Relaxed point defects in B2AsP (I-42d)

Each is one defect in a periodic cell, named by the atoms that it adds and removes. Nearby atoms may have rearranged, and its site needn't be the most stable one. Unless it was free, the lattice is the bulk crystal's, which may come from another functional.

One interstitial As atom (As21B40P20, charge +1), loosely relaxed in r2SCAN:
81
Lattice="4.6595 0 9.3049 -9.319 4.6595 0 -4.6595 -9.319 0" pbc="T T T"
As -13.933 -4.667 0.017
As -9.289 -4.613 0.019
P -7.002 -2.343 0.013
As -9.351 -0.037 0
B -10.518 -5.823 1.114
B -12.682 -3.501 1.148
B -5.918 -1.172 1.15
B -1.263 -1.184 1.115
B -8.055 1.091 1.101
B -3.49 1.177 1.058
B -5.922 -5.802 1.151
B -8.067 -3.478 1.206
B -3.404 -3.513 1.172
B -10.587 -1.177 1.187
P -2.456 -0.002 2.15
P -11.552 -4.661 2.24
As -9.322 2.21 2.208
As -4.63 -6.954 2.257
P -6.989 -4.663 2.341
P -2.339 -4.683 2.343
As -4.665 -2.344 2.309
P -6.985 -0.017 2.314
As -4.656 2.326 2.308
As -9.319 -2.323 2.353
B -1.377 1.164 3.17
B -7.971 3.4 3.24
B -3.507 -1.064 3.443
B -3.505 -5.76 3.52
B -8.155 -5.748 3.499
B -10.483 -3.608 3.506
B -5.822 -3.588 3.49
B -1.149 -3.601 3.487
B -8.15 -1.075 3.497
B -5.821 1.066 3.474
As -0.105 -0.168 3.867
P -4.648 -4.651 4.648
As -6.985 -2.338 4.648
As -2.31 -2.306 4.614
P -4.659 -0.01 4.624
As -2.303 2.303 4.643
As -2.318 -7.007 4.685
P -9.306 -4.667 4.653
P -9.302 -0.001 4.652
As -6.968 2.318 4.65
B -5.705 -5.804 5.822
B -1.053 -5.821 5.816
B -8.237 -3.497 5.816
B -3.565 -3.483 5.802
B 1.077 -3.493 5.809
B -5.733 -1.175 5.798
P -0.316 0.533 5.772
B -3.599 1.143 5.801
B -5.723 3.499 5.817
B -1.15 -1.23 6.005
B -3.345 -8.018 6.143
As -6.988 -4.669 6.97
As -2.298 -4.635 6.963
P -4.671 -2.354 6.959
P 0.027 -2.365 7.017
P -9.296 -2.33 6.983
As -6.977 -0.007 6.957
P -4.655 2.315 6.968
P -4.61 -6.838 7.106
As -2.479 -0.044 7.066
As 2.452 -0.021 7.095
B -5.823 -3.418 8.13
B -8.14 -1.249 8.134
B -5.825 1.235 8.127
B -1.191 1.26 8.132
B -3.489 3.394 8.132
B -1.093 -8.056 8.203
B -3.444 -5.805 8.204
B -1.16 -3.412 8.163
B -3.575 -1.314 8.186
B 1.18 -1.263 8.155
P -2.316 -6.971 9.298
As 0.011 -4.665 9.3
P 2.331 -2.362 9.29
P -6.971 -2.329 9.287
As -0.043 -0.007 9.251
P -2.326 2.321 9.293

One interstitial As atom (As21B40P20, charge -1), loosely relaxed in r2SCAN:
81
Lattice="4.6595 0 9.3049 -9.319 4.6595 0 -4.6595 -9.319 0" pbc="T T T"
P -7.005 -6.98 0.017
As -4.661 -4.693 0.01
As -9.269 -4.605 0.01
P -11.738 -2.412 0.01
P -6.883 -2.376 0.007
As -0.066 -0.021 0.025
As -4.706 0.069 0.019
P -6.88 2.459 0.044
As -10.354 0.346 0.382
B -5.938 -5.818 1.183
B -10.489 -5.722 1.183
B -12.801 -3.543 1.178
B -8.038 -3.452 1.164
B -3.492 -3.488 1.197
B -5.892 -1.151 1.194
B -1.322 -1.179 1.158
B -3.42 1.183 1.187
B -10.847 -1.317 1.281
B -7.763 1.28 1.298
P -11.639 -4.643 2.323
P -7 -4.639 2.349
As -9.328 -2.283 2.298
P -2.35 -0.005 2.341
As -9.33 2.276 2.28
As -4.703 -6.997 2.352
P -2.485 -4.698 2.43
As -4.69 -2.323 2.373
P -6.897 0.018 2.407
As -4.645 2.358 2.36
B -8.157 -5.717 3.522
B -10.486 -3.555 3.492
B -5.86 -3.567 3.532
B -1.224 -3.622 3.479
B -3.505 -1.076 3.517
B 1.184 -1.077 3.46
B -8.163 -1.039 3.49
B -1.187 1.064 3.504
B -3.613 -5.739 3.583
B -5.769 1.081 3.562
P -0.044 -4.652 4.629
As -2.333 -2.34 4.646
P 0.043 -0.007 4.606
As -2.349 -6.976 4.66
P -9.339 -4.652 4.673
P -4.721 -4.645 4.717
As -7.016 -2.312 4.683
P -4.632 0.005 4.702
As -6.988 2.332 4.657
As -2.342 2.331 4.687
B -1.002 -1.193 5.721
B -3.59 -8.145 5.813
B -1.098 -5.819 5.816
B -8.272 -3.486 5.842
B -3.607 -3.478 5.842
B 1.025 -3.495 5.765
B -5.778 -5.812 5.867
B -5.74 -1.143 5.853
B -3.574 1.147 5.862
B -5.742 3.482 5.854
As -7.095 -0.007 6.919
As -2.185 -0.022 6.862
P -4.641 -6.963 6.983
P -0.041 -6.996 6.989
As -7.023 -4.655 7.02
As -2.327 -4.645 6.986
P -4.647 -2.303 7.023
P -0.003 -2.327 6.955
As 2.303 0.008 6.986
P -4.686 2.274 7.064
B -3.243 -1.403 8.04
B -6.181 1.377 8.037
B -1.112 -3.444 8.147
B -8.188 -1.289 8.146
B 1.045 -1.157 8.137
B -1.146 1.318 8.145
B -1.203 -8.065 8.159
B -3.485 -5.888 8.153
B -5.83 -3.393 8.176
B -3.521 3.409 8.209
As -3.659 0.278 8.956
P 2.136 -2.222 9.288

One interstitial As atom (As21B40P20, charge -3), loosely relaxed in r2SCAN:
81
Lattice="4.6595 0 9.3049 -9.319 4.6595 0 -4.6595 -9.319 0" pbc="T T T"
P -7.014 -6.983 0.005
As -9.27 -4.607 0.005
As -0.076 -0.036 0.012
As -4.707 0.063 0.013
P -6.906 2.441 0.043
As -10.314 0.344 0.323
B -8.038 -3.439 1.138
B -1.338 -1.185 1.147
B -5.951 -5.826 1.167
B -10.504 -5.731 1.168
B -12.81 -3.551 1.158
B -3.502 -3.489 1.179
B -5.93 -1.139 1.169
B -3.43 1.182 1.179
B -10.887 -1.305 1.252
B -7.76 1.39 1.39
As -4.707 -7.008 2.332
P -11.645 -4.648 2.314
P -7.004 -4.634 2.334
As -9.326 -2.254 2.254
As -4.698 -2.314 2.349
P -2.36 -0.008 2.335
As -9.346 2.293 2.291
P -2.496 -4.699 2.407
P -6.89 0.054 2.425
As -4.646 2.358 2.355
B -8.162 -5.716 3.513
B -5.866 -3.569 3.513
B -1.24 -3.631 3.463
B -10.495 -3.549 3.466
B -3.516 -1.08 3.512
B 1.17 -1.07 3.46
B -8.172 -1.027 3.474
B -1.197 1.057 3.497
B -3.627 -5.746 3.561
B -5.756 1.083 3.58
As -2.36 -6.982 4.639
P -0.054 -4.662 4.611
As -2.343 -2.348 4.64
P 0.031 -0.013 4.61
P -9.348 -4.652 4.655
P -4.729 -4.664 4.693
As -7.021 -2.311 4.664
P -4.628 -0.003 4.709
As -6.992 2.335 4.654
As -2.349 2.324 4.689
B -1.027 -1.196 5.721
B -3.61 -8.146 5.81
B -1.113 -5.834 5.792
B -8.279 -3.493 5.83
B -3.626 -3.5 5.82
B 1.013 -3.5 5.752
B -5.748 -1.157 5.841
B -5.756 3.487 5.846
B -5.787 -5.821 5.86
B -3.583 1.134 5.884
P -0.009 -2.334 6.942
As -7.093 -0.018 6.906
As -2.215 -0.044 6.891
P -4.663 -6.97 6.989
P -0.05 -7.001 6.974
As -7.029 -4.673 7.016
As -2.335 -4.67 6.966
P -4.66 -2.32 7.003
As 2.293 0.001 6.982
P -4.697 2.278 7.051
B -3.24 -1.468 7.95
B -6.163 1.373 8.009
B -1.215 -8.065 8.15
B -3.504 -5.903 8.141
B -1.11 -3.473 8.12
B -8.197 -1.309 8.122
B 1.028 -1.172 8.13
B -5.839 -3.395 8.168
B -1.181 1.307 8.156
B -3.54 3.38 8.199
As 0.001 -4.711 9.295
P -7.089 -2.416 9.294
P -2.209 -2.398 9.259
P 2.14 -2.234 9.273
As -3.561 0.011 9.265

One interstitial As atom (As21B40P20, charge +2, atomic moments summing to 0.6 μB), loosely relaxed in r2SCAN:
81
Lattice="4.6595 0 9.3049 -9.319 4.6595 0 -4.6595 -9.319 0" pbc="T T T"
As -4.645 -9.293 0.016
P -7.007 -7.011 0.002
As -9.301 -4.658 0.01
As -4.769 -4.672 0.018
P -11.663 -2.426 0.018
P -6.977 -2.332 0.014
As -4.663 0.01 0.023
P -6.945 2.37 0.017
P -2.304 -2.104 0.118
As -9.075 0.016 0.096
B -5.955 -5.873 1.19
B -10.549 -5.803 1.189
B -12.738 -3.514 1.211
B -8.056 -3.5 1.167
B -3.418 -3.461 1.185
B -10.579 -1.17 1.175
B -5.915 -1.153 1.18
B -3.413 1.167 1.188
B -1.209 -1.05 1.272
B -7.97 1.25 1.262
P -6.996 -4.686 2.325
As -9.301 -2.35 2.338
As -4.654 2.333 2.343
As -4.667 -6.99 2.351
P -11.639 -4.666 2.35
P -2.351 -4.652 2.361
As -4.673 -2.303 2.359
As 0.012 -2.301 2.375
P -6.951 0.012 2.373
P -2.326 0.056 2.388
B -8.157 -5.744 3.506
B -3.506 -5.738 3.507
B -10.488 -3.585 3.507
B -5.823 -3.633 3.467
B -1.192 -3.57 3.486
B -8.156 -1.071 3.49
B -3.477 -1.058 3.515
B 1.178 -1.064 3.53
B -5.799 1.081 3.526
B -1.163 1.101 3.542
P -0.048 -4.66 4.617
As -6.989 -2.402 4.594
As -6.982 -6.971 4.682
As -2.341 -6.996 4.654
P -9.318 -4.669 4.651
P -4.66 -4.66 4.66
As -2.328 -2.322 4.673
P -4.632 0.009 4.665
P 0.012 0.009 4.676
As -6.971 2.329 4.672
B -5.683 -1.253 5.726
B -3.588 -8.147 5.833
B -5.731 -5.817 5.834
B -1.105 -5.83 5.808
B -8.25 -3.516 5.814
B -3.584 -3.494 5.825
B 1.007 -3.466 5.755
B -1.057 -1.165 5.829
B -3.567 1.16 5.846
B -5.741 3.503 5.831
As -7.217 -0.295 6.588
P -0.09 -7.069 6.949
P -4.654 -6.982 6.991
As -2.344 -4.669 6.976
As -6.96 -4.635 6.98
P -4.648 -2.328 6.992
P 0.004 -2.343 7.006
As -2.294 0.011 6.982
As 2.311 -0.01 6.979
P -4.58 2.404 6.969
B 1.026 -6.073 8.138
B -5.806 -3.411 8.149
B -1.195 -3.409 8.132
B -3.443 -1.249 8.124
B -1.214 -8.107 8.153
B -3.496 -5.917 8.153
B 1.16 -1.23 8.153
B -1.153 1.267 8.16
B -3.441 3.461 8.166
B -5.516 1.64 8.403
As -6.795 0.179 8.75

One interstitial B atom (As20B41P20, charge +1), loosely relaxed in r2SCAN:
81
Lattice="4.6595 0 9.3049 -9.319 4.6595 0 -4.6595 -9.319 0" pbc="T T T"
As -13.97 -4.649 0.001
P -2.275 -2.264 0.043
As -4.653 -0.009 0.007
As -9.189 0.057 0.025
P -6.954 2.355 0.009
B -1.823 -4.131 0.542
B -3.424 -3.581 1.1
B -10.674 -1.139 1.074
B -10.558 -5.804 1.173
B -5.95 -5.842 1.155
B -12.734 -3.504 1.164
B -8.08 -3.481 1.156
B -5.901 -1.176 1.16
B -1.222 -1.123 1.199
B -7.996 1.211 1.207
B -3.409 1.158 1.166
As -4.677 -6.996 2.312
P -7 -4.659 2.315
P -11.643 -4.649 2.325
As -9.323 -2.283 2.308
As -4.624 -2.335 2.323
P -6.952 0.001 2.345
P -2.322 0.019 2.343
As -4.653 2.332 2.327
P -2.29 -4.62 2.414
As 0.024 -2.31 2.354
B -3.517 -5.751 3.476
B -8.156 -5.734 3.49
B -10.488 -3.566 3.477
B -5.819 -3.599 3.465
B -1.142 -3.549 3.548
B -8.148 -1.057 3.489
B -3.477 -1.068 3.5
B 1.182 -1.058 3.511
B -5.807 1.081 3.505
B -1.166 1.082 3.507
As -2.33 -6.988 4.647
P -9.317 -4.66 4.64
P -4.662 -4.662 4.638
As -6.986 -2.343 4.628
As -2.327 -2.311 4.683
P -9.306 0.003 4.666
P -4.652 -0.002 4.657
P 0.004 0.006 4.662
As -6.979 2.328 4.662
As -2.337 2.331 4.661
B -3.589 -8.151 5.824
B -5.738 -5.833 5.808
B -1.085 -5.824 5.807
B -8.245 -3.502 5.801
B -3.593 -3.499 5.81
B 1.077 -3.493 5.818
B -5.742 -1.18 5.795
B -1.071 -1.156 5.837
B -3.591 1.16 5.837
B -5.737 3.489 5.826
As -7.005 -0.032 6.948
P -4.66 -6.988 6.978
As -6.992 -4.671 6.96
As -2.344 -4.667 6.965
P -9.335 -2.346 6.954
P -4.679 -2.344 6.966
P -0.003 -2.347 6.982
As -2.324 0.009 6.989
As 2.332 -0.007 6.981
P -4.653 2.327 7.006
B -1.173 -8.073 8.14
B -3.502 -5.915 8.143
B -5.841 -3.424 8.129
B -1.191 -3.414 8.125
B -8.188 -1.278 8.115
B -3.496 -1.283 8.121
B 1.154 -1.276 8.14
B -5.864 1.196 8.142
B -1.158 1.255 8.152
B -3.487 3.408 8.157
P -2.343 -7.005 9.296
As -4.66 -4.652 9.3
As -0.059 -4.698 9.277
P -7.03 -2.368 9.267
P -2.329 -2.337 9.303

P in place of one B atom (As20B39P21, charge +2), loosely relaxed in r2SCAN:
80
Lattice="4.6595 0 9.3049 -9.319 4.6595 0 -4.6595 -9.319 0" pbc="T T T"
As -9.307 -4.653 0.003
P -6.979 2.32 0
B -5.942 -5.797 1.141
B -10.542 -5.85 1.156
P -12.726 -3.496 1.159
B -8.064 -3.484 1.158
B -3.415 -3.495 1.166
B -5.912 -1.166 1.162
B -1.276 -1.193 1.186
B -10.55 -1.135 1.171
B -8.053 1.164 1.166
B -3.402 1.155 1.155
P -6.999 -4.643 2.328
P -2.328 -4.647 2.32
As -9.309 -2.328 2.32
As -4.66 -2.328 2.322
P -6.983 -0.007 2.324
P -2.337 -0.006 2.325
As -9.309 2.314 2.323
As -4.639 2.307 2.332
As -4.771 -6.887 2.431
P -11.544 -4.778 2.437
B -8.152 -5.737 3.488
B -3.477 -5.709 3.512
B -10.455 -3.572 3.517
B -5.821 -3.58 3.489
B -1.163 -3.582 3.492
B -8.155 -1.074 3.49
B -3.496 -1.084 3.489
B 1.147 -1.102 3.517
B -5.822 1.066 3.489
B -1.189 1.054 3.514
As -6.985 -2.329 4.647
As -2.321 -2.327 4.647
P -9.316 -0.001 4.645
P -4.654 -0.008 4.643
As -2.328 -6.99 4.66
P -9.297 -4.664 4.664
P -4.656 -4.641 4.663
P 0.002 -0.001 4.663
As -6.977 2.308 4.664
As -2.34 2.333 4.671
B -3.589 -8.146 5.815
B -5.73 -5.823 5.818
B -1.077 -5.819 5.813
B -8.232 -3.491 5.817
B -3.568 -3.487 5.813
B 1.063 -3.493 5.817
B -5.733 -1.167 5.808
B -1.078 -1.167 5.817
B -3.587 1.15 5.815
B -5.733 3.494 5.815
P -4.659 -6.986 6.98
As -6.981 -4.654 6.972
As -2.326 -4.657 6.975
P -9.313 -2.327 6.962
P -4.634 -2.32 6.958
P -0.001 -2.328 6.978
As -6.975 0.017 6.957
As -2.324 -0.001 6.976
As 2.316 -0.007 6.962
P -4.658 2.314 6.964
B -1.189 -8.041 8.113
B -3.497 -5.908 8.137
B -5.791 -3.41 8.114
B -1.169 -3.403 8.139
B -3.487 -1.251 8.14
B 1.161 -1.255 8.142
B -8.172 -1.223 8.115
B -5.823 1.256 8.144
B -1.161 1.252 8.139
B -3.471 3.38 8.117
P -6.884 -2.21 9.185
As 4.548 -0.106 9.192
P -2.34 -6.988 9.298
As -0.001 -4.647 9.302
P -2.324 -2.325 9.298
P 2.319 -2.342 9.299
As -4.637 0.015 9.297
As -0.001 -0.004 9.302

As in place of one B atom (As21B39P20, charge +2), loosely relaxed in r2SCAN:
80
Lattice="4.6595 0 9.3049 -9.319 4.6595 0 -4.6595 -9.319 0" pbc="T T T"
As -9.307 -4.65 0.005
P -6.974 2.321 0.002
B -5.956 -5.788 1.143
B -10.53 -5.86 1.163
As -12.729 -3.494 1.16
B -8.069 -3.478 1.159
B -3.423 -3.5 1.165
B -5.912 -1.165 1.162
B -1.285 -1.207 1.181
B -10.54 -1.12 1.166
B -3.398 1.149 1.153
B -8.046 1.168 1.167
P -7.006 -4.634 2.329
P -2.331 -4.646 2.318
As -9.313 -2.326 2.321
As -4.661 -2.329 2.322
P -6.98 -0.005 2.324
P -2.335 -0.01 2.321
As -9.308 2.313 2.32
As -4.627 2.299 2.331
As -4.811 -6.852 2.466
P -11.511 -4.818 2.478
B -8.15 -5.736 3.492
B -3.481 -5.701 3.522
B -10.445 -3.577 3.529
B -5.825 -3.575 3.491
B -1.163 -3.583 3.489
B -8.155 -1.072 3.49
B -3.495 -1.086 3.486
B 1.151 -1.114 3.526
B -5.817 1.063 3.489
B -1.198 1.053 3.521
As -2.32 -2.329 4.643
P -9.318 -0.001 4.644
P -4.65 -0.011 4.642
As -2.33 -6.993 4.659
P -9.289 -4.663 4.674
P -4.657 -4.633 4.669
As -6.986 -2.326 4.651
P 0 -0.003 4.661
As -6.974 2.301 4.67
As -2.344 2.333 4.679
B -3.596 -8.147 5.81
B -5.73 -5.819 5.823
B -1.08 -5.82 5.81
B -8.228 -3.49 5.823
B -3.564 -3.483 5.814
B 1.063 -3.495 5.814
B -5.73 -1.164 5.807
B -1.079 -1.17 5.815
B -3.588 1.145 5.816
B -5.73 3.492 5.818
P -4.659 -6.986 6.979
As -2.326 -4.658 6.977
As -6.979 -4.65 6.976
P -9.316 -2.328 6.96
P -4.624 -2.317 6.953
P -0.002 -2.331 6.976
As -6.978 0.022 6.952
As -2.32 0 6.976
As 2.307 -0.007 6.952
P -4.654 2.307 6.961
B -1.201 -8.045 8.102
B -3.5 -5.908 8.137
B -5.78 -3.402 8.105
B -1.171 -3.403 8.139
B 1.158 -1.258 8.14
B -8.172 -1.216 8.104
B -3.482 -1.248 8.139
B -5.822 1.256 8.143
B -1.158 1.253 8.139
B -3.472 3.374 8.113
P -6.851 -2.167 9.146
As 4.511 -0.137 9.16
P -2.342 -6.988 9.297
As -0.005 -4.65 9.301
P 2.309 -2.353 9.298
P -2.324 -2.324 9.3
As -4.626 0.024 9.296
As 0.001 -0.007 9.301

As in place of one B atom (As21B39P20, charge +1, atomic moments summing to 0.4 μB), loosely relaxed in r2SCAN:
80
Lattice="4.6595 0 9.3049 -9.319 4.6595 0 -4.6595 -9.319 0" pbc="T T T"
As -9.303 -4.652 0.001
P -6.966 2.33 -0.001
B -10.523 -5.857 1.162
B -5.966 -5.786 1.151
As -12.741 -3.485 1.159
B -8.075 -3.471 1.163
B -3.431 -3.509 1.163
B -5.912 -1.165 1.162
B -1.289 -1.216 1.175
B -10.536 -1.115 1.166
B -3.393 1.143 1.154
B -8.038 1.177 1.166
P -2.332 -4.651 2.32
P -7.012 -4.632 2.327
As -9.318 -2.317 2.325
As -4.664 -2.333 2.323
P -6.978 -0.002 2.325
P -2.328 -0.016 2.32
As -9.305 2.32 2.32
As -4.625 2.3 2.328
As -4.845 -6.821 2.505
P -11.488 -4.824 2.483
B -8.153 -5.736 3.494
B -3.485 -5.695 3.527
B -10.441 -3.576 3.532
B -5.827 -3.578 3.493
B -1.159 -3.582 3.483
B -8.151 -1.072 3.49
B -3.496 -1.089 3.482
B 1.156 -1.109 3.522
B -5.817 1.066 3.49
B -1.209 1.055 3.527
As -2.315 -2.329 4.637
P -9.317 -0.001 4.644
P -4.652 -0.016 4.638
As -2.329 -6.99 4.654
P -9.29 -4.661 4.677
P -4.654 -4.63 4.673
As -6.983 -2.327 4.652
P -0.003 -0.001 4.653
As -6.981 2.306 4.668
As -2.349 2.329 4.681
B -3.6 -8.146 5.804
B -5.732 -5.818 5.819
B -1.075 -5.825 5.811
B -8.221 -3.494 5.829
B -3.56 -3.477 5.812
B 1.064 -3.493 5.813
B -5.73 -1.166 5.809
B -1.078 -1.167 5.811
B -3.598 1.144 5.815
B -5.734 3.491 5.817
P -4.659 -6.984 6.977
As -6.97 -4.655 6.987
As -2.323 -4.66 6.975
P -9.313 -2.333 6.966
P -4.62 -2.317 6.955
P -0.005 -2.333 6.974
As -6.983 0.021 6.952
As -2.321 0.001 6.975
As 2.302 -0.005 6.95
P -4.657 2.307 6.962
B -1.202 -8.054 8.099
B -3.493 -5.91 8.139
B -5.769 -3.4 8.103
B -1.169 -3.406 8.141
B 1.155 -1.261 8.139
B -8.164 -1.219 8.104
B -3.484 -1.243 8.143
B -5.828 1.256 8.146
B -1.159 1.255 8.138
B -3.473 3.367 8.108
P -6.818 -2.154 9.131
As 4.489 -0.17 9.133
P -2.334 -6.994 9.298
As -0.009 -4.666 9.302
P 2.302 -2.359 9.302
P -2.325 -2.323 9.301
As -4.624 0.032 9.303
As 0.001 -0.007 9.299

B in place of one P atom (As40B81P39, charge -2), relaxed in r2SCAN:
160
Lattice="9.319 4.6595 -9.3049 4.6595 -9.319 -9.3049 -4.6595 9.319 -9.3049" pbc="T T T"
B 8.252 5.637 -24.334
As 7.022 6.953 -23.277
As 7.024 2.362 -23.246
B 8.342 3.59 -22.19
B 5.745 1.177 -22.109
B 10.396 1.177 -22.1
B 5.748 5.826 -22.098
P 9.31 2.363 -20.966
As 7.021 4.648 -20.967
As 6.989 0.007 -20.937
As 11.642 0.007 -20.938
P 4.665 2.332 -20.937
P 4.666 6.984 -20.939
B 10.487 -1.255 -19.77
B 3.496 1.259 -19.772
B 8.163 1.269 -19.786
B 5.835 3.416 -19.785
B 3.497 5.915 -19.773
B 8.151 5.914 -19.784
B 5.823 8.066 -19.773
P 11.651 -2.331 -18.602
As 0 0 -18.598
As 4.652 -0.001 -18.603
As 9.317 0.007 -18.615
P 2.326 2.327 -18.603
P 6.989 2.333 -18.616
As 4.662 4.656 -18.614
P 6.991 6.986 -18.615
As 4.662 9.322 -18.604
B 8.067 3.497 -17.451
B 10.588 -3.504 -17.432
B 3.39 -1.156 -17.432
B 8.069 -1.165 -17.447
B 1.255 1.168 -17.435
B 5.915 1.168 -17.449
B 10.578 1.162 -17.447
B 3.406 3.495 -17.447
B 1.256 5.821 -17.446
B 5.913 5.825 -17.45
B 3.403 8.156 -17.446
B 5.903 10.494 -17.434
B 3.404 12.81 -17.436
P 11.682 -4.651 -16.251
As 4.651 -2.329 -16.279
As 9.325 -2.331 -16.28
P 2.295 -0.008 -16.251
P 6.988 0 -16.284
As -0.012 2.298 -16.25
As 4.652 2.324 -16.279
As 9.32 2.33 -16.286
P 2.325 4.652 -16.279
P 6.988 4.658 -16.285
As 4.658 6.988 -16.284
P 2.334 9.325 -16.279
As 4.671 11.681 -16.25
B 10.497 -5.737 -15.118
B 3.482 -3.573 -15.11
B 8.158 -3.586 -15.119
B 5.821 -1.074 -15.118
B 10.496 -1.087 -15.11
B 3.482 1.077 -15.119
B 8.158 1.074 -15.12
B 1.166 3.571 -15.121
B 5.822 3.582 -15.123
B 3.493 5.733 -15.122
B 8.152 5.735 -15.121
B 1.166 8.245 -15.121
B 5.82 8.246 -15.119
B 3.493 10.407 -15.122
B 1.066 -0.976 -15.027
P 4.652 -4.654 -13.956
P 9.329 -4.659 -13.955
As 2.296 -2.294 -13.971
As 6.989 -2.33 -13.956
B -0.001 0 -13.958
P 4.648 -0.001 -13.955
P 9.325 -0.005 -13.958
As 6.987 2.328 -13.958
P 0 4.648 -13.957
P 4.653 4.653 -13.956
As 2.329 6.989 -13.956
As 6.986 6.99 -13.956
P 0.005 9.325 -13.956
P 4.658 9.329 -13.957
As 2.293 2.297 -13.942
B 0.976 1.067 -12.886
B 3.582 -5.823 -12.791
B 8.246 -5.821 -12.794
B 5.733 -3.494 -12.792
B 3.571 -1.167 -12.792
B 8.246 -1.166 -12.793
B 5.733 1.161 -12.795
B 10.397 1.162 -12.792
B -1.077 3.481 -12.796
B 3.573 3.482 -12.804
B 8.243 3.493 -12.793
B 1.073 5.821 -12.796
B 5.732 5.821 -12.795
B -1.073 8.157 -12.795
B 3.585 8.157 -12.795
As 2.296 0.012 -11.662
P 0.008 2.295 -11.662
P 4.657 -6.988 -11.628
As 6.987 -4.659 -11.628
P 4.652 -2.326 -11.634
As 6.99 -0.002 -11.628
P 4.654 2.327 -11.633
P 9.321 2.328 -11.629
As -2.324 4.653 -11.633
As 2.328 4.652 -11.632
As 6.988 4.658 -11.628
P 0 6.989 -11.63
P 4.658 6.99 -11.629
As -2.33 9.32 -11.628
B 5.825 -5.914 -10.465
B 3.496 -3.407 -10.467
B 1.169 -1.255 -10.479
B 5.822 -1.256 -10.468
B 3.484 1.243 -10.48
B 8.153 1.253 -10.465
B 1.156 3.39 -10.482
B 5.822 3.4 -10.467
B -1.168 5.914 -10.465
B 3.494 5.909 -10.467
B 8.155 5.911 -10.463
B -3.496 8.067 -10.464
B 1.165 8.069 -10.468
As 4.655 -4.663 -9.299
P 2.327 -2.326 -9.31
P 6.989 -2.331 -9.304
As 0 0 -9.316
As 4.656 0.003 -9.309
P 2.328 2.326 -9.311
P 6.992 2.332 -9.299
As 0.001 4.654 -9.31
As 4.665 4.661 -9.298
P -2.333 6.99 -9.297
P 2.329 6.99 -9.304
B 3.416 -5.835 -8.129
B 3.406 -1.166 -8.145
B 1.252 1.163 -8.146
B 5.912 1.163 -8.142
B -1.259 3.497 -8.143
B 3.404 3.491 -8.144
B 1.25 5.825 -8.141
P 2.332 -4.665 -6.976
As 4.66 -2.329 -6.979
P 2.331 0.002 -6.98
As -0.002 2.33 -6.98
As 4.666 2.336 -6.974
P -2.333 4.665 -6.976
P 2.33 4.66 -6.979
B 3.498 -3.587 -5.815
B 1.166 -1.076 -5.816
B 3.497 1.078 -5.818
B 1.161 3.586 -5.814
As 2.331 -2.331 -4.651
P -0.001 0 -4.652
As 2.33 2.332 -4.652
B 1.076 1.167 -3.488
